Relaxed crystal structures

Bi2Te2Se (R-3m), relaxed in HSE06+D3:
{"group": "R-3m", "cell": {"a": 4.237, "c": 29.469}, "sites": [["Bi", "6c", 0, 0, 0.3949], ["Te", "6c", 0, 0, 0.2125], ["Se", "3a", 0, 0, 0]]}
